Relaxed crystal structures

Sc4Fe3Ga16 (P4/mmm), relaxed in r2SCAN:
{"group": "P4/mmm", "cell": {"a": 5.883, "c": 10.828}, "sites": [["Sc", "4i", 0, 0.5, 0.1902], ["Fe", "1a", 0, 0, 0], ["Fe", "2e", 0, 0.5, 0.5], ["Ga", "2g", 0, 0, 0.218], ["Ga", "2h", 0.5, 0.5, 0.195], ["Ga", "4j", 0.2822, 0.2822, 0], ["Ga", "8r", 0.2507, 0.2507, 0.3784]]}

MnCo3Ge2 (P-3m1), relaxed in r2SCAN:
{"group": "P-3m1", "cell": {"a": 4.023, "c": 10.052}, "sites": [["Mn", "2d", "1/3", "2/3", 0.1664], ["Co", "2c", 0, 0, 0.2531], ["Co", "2d", "1/3", "2/3", 0.4207], ["Co", "2d", "1/3", "2/3", 0.9203], ["Ge", "1a", 0, 0, 0], ["Ge", "1b", 0, 0, 0.5], ["Ge", "2d", "1/3", "2/3", 0.6815]]}

MnCo3Ge2 (P-3m1), relaxed in r2SCAN:
{"group": "P-3m1", "cell": {"a": 4.018, "c": 5.025}, "sites": [["Mn", "1a", 0, 0, 0], ["Co", "1b", 0, 0, 0.5], ["Co", "2d", "1/3", "2/3", 0.8179], ["Ge", "2d", "1/3", "2/3", 0.3046]]}

MnCo3Ge2 (Pmma), relaxed in r2SCAN:
{"group": "Pmma", "cell": {"a": 5.13, "b": 4.058, "c": 6.94}, "sites": [["Mn", "2a", 0, 0, 0], ["Co", "2d", 0, 0.5, 0.5], ["Co", "2e", 0.25, 0, 0.6706], ["Co", "2f", 0.25, 0.5, 0.1615], ["Ge", "2e", 0.25, 0, 0.3396], ["Ge", "2f", 0.25, 0.5, 0.8223]]}

Fe7Ni (Im-3m), relaxed in r2SCAN:
{"group": "Im-3m", "cell": {"a": 5.706}, "sites": [["Fe", "6b", 0, 0.5, 0.5], ["Fe", "8c", 0.25, 0.25, 0.25], ["Ni", "2a", 0, 0, 0]]}

Mn2Zn5 (C2/c), relaxed in r2SCAN:
{"group": "C2/c", "cell": {"a": 12.16, "b": 4.64, "c": 7.032, "beta": 94.1}, "sites": [["Mn", "8f", 0.0721, 0.1706, 0.1088], ["Zn", "4e", 0, 0.6741, 0.25], ["Zn", "8f", 0.1417, 0.3296, 0.4629], ["Zn", "8f", 0.2144, 0.1711, 0.8258]]}

Y5Ru2O12 (C2/m), relaxed in r2SCAN:
{"group": "C2/m", "cell": {"a": 12.305, "b": 5.788, "c": 7.322, "beta": 107.5}, "sites": [["Y", "2a", 0, 0, 0], ["Y", "4i", 0.303, 0, 0.1401], ["Y", "4i", 0.3103, 0, 0.6714], ["Ru", "4h", 0, 0.2357, 0.5], ["O", "4i", -0.0001, 0, 0.3069], ["O", "4i", 0.4994, 0, 0.3182], ["O", "8j", 0.1534, 0.2509, 0.0746], ["O", "8j", 0.1637, 0.2581, 0.5825]]}
